Relaxed point defects in Pb3SnTe4 (P4/mmm)

Each is one defect in a periodic cell, named by the atoms that it adds and removes. Nearby atoms may have rearranged, and its site needn't be the most stable one. Unless it was free, the lattice is the bulk crystal's, which may come from another functional.

One interstitial B atom (BPb24Sn8Te32), relaxed in r2SCAN+rVV10 with the lattice free:
65
Lattice="-9.1782 -9.1006 0.0691 -9.1857 9.1075 0.0982 -27.4273 -0.0098 -12.7223" pbc="T T T"
Te -34.282 -2.28 -12.654
Te -29.712 -2.251 -12.688
Te -29.694 2.271 -12.678
Te -38.899 -2.319 -12.601
Te -43.444 2.271 -12.558
Te -38.88 2.266 -12.61
Te -34.294 6.818 -12.64
Te -34.344 2.266 -12.476
Pb -25.079 -2.315 -9.558
Te -22.725 -0.06 -9.556
Pb -29.629 -6.869 -9.542
Te -31.906 -4.51 -9.471
Pb -34.242 -2.306 -9.468
Pb -29.646 -2.247 -9.485
Pb -29.653 2.253 -9.475
Pb -29.664 6.733 -9.469
Te -27.399 -4.528 -9.39
Te -32.012 -0.003 -9.382
Te -32.018 4.538 -9.383
Te -36.586 -0.042 -9.297
Te -27.359 0.048 -9.334
Pb -34.284 2.239 -9.318
Pb -24.89 2.24 -9.311
Te -27.363 4.493 -9.326
B -24.184 2.238 -6.856
Sn -22.98 0.218 -6.543
Sn -22.809 4.137 -6.51
Sn -18.484 -4.28 -6.398
Sn -18.239 -0.183 -6.383
Te -20.773 -6.823 -6.297
Sn -22.927 -4.703 -6.342
Sn -27.391 -4.637 -6.307
Te -20.674 -2.119 -6.299
Te -25.151 -2.01 -6.273
Sn -27.626 -0.314 -6.305
Sn -32.009 -0.051 -6.27
Te -20.394 2.331 -6.31
Te -16.012 2.309 -6.279
Te -20.738 6.737 -6.28
Te -25.253 6.709 -6.243
Te -26.005 2.271 -5.782
Te -13.8 -4.612 -3.208
Pb -16.019 -2.32 -3.162
Te -13.764 -0.016 -3.167
Pb -11.444 2.264 -3.189
Te -13.758 4.589 -3.159
Pb -11.464 -2.323 -3.15
Pb -20.649 -2.238 -3.067
Te -18.33 0.009 -3.055
Te -9.229 -0.035 -3.116
Te -22.969 0.09 -3.103
Pb -20.582 2.278 -3.094
Pb -16.008 6.866 -3.15
Te -18.41 -4.504 -3.044
Pb -16.03 2.271 -3.023
Te -18.324 4.58 -3.047
Pb -16.051 -6.829 -2.838
Pb -4.564 0.011 -0.058
Pb -13.752 -4.602 0.023
Pb -9.122 -4.568 0.018
Pb -9.179 -0.069 0.038
Pb -13.75 -0.009 0.005
Pb -13.746 4.512 0.035
Pb -9.185 4.571 0.042
Pb -18.314 -0.018 0.113
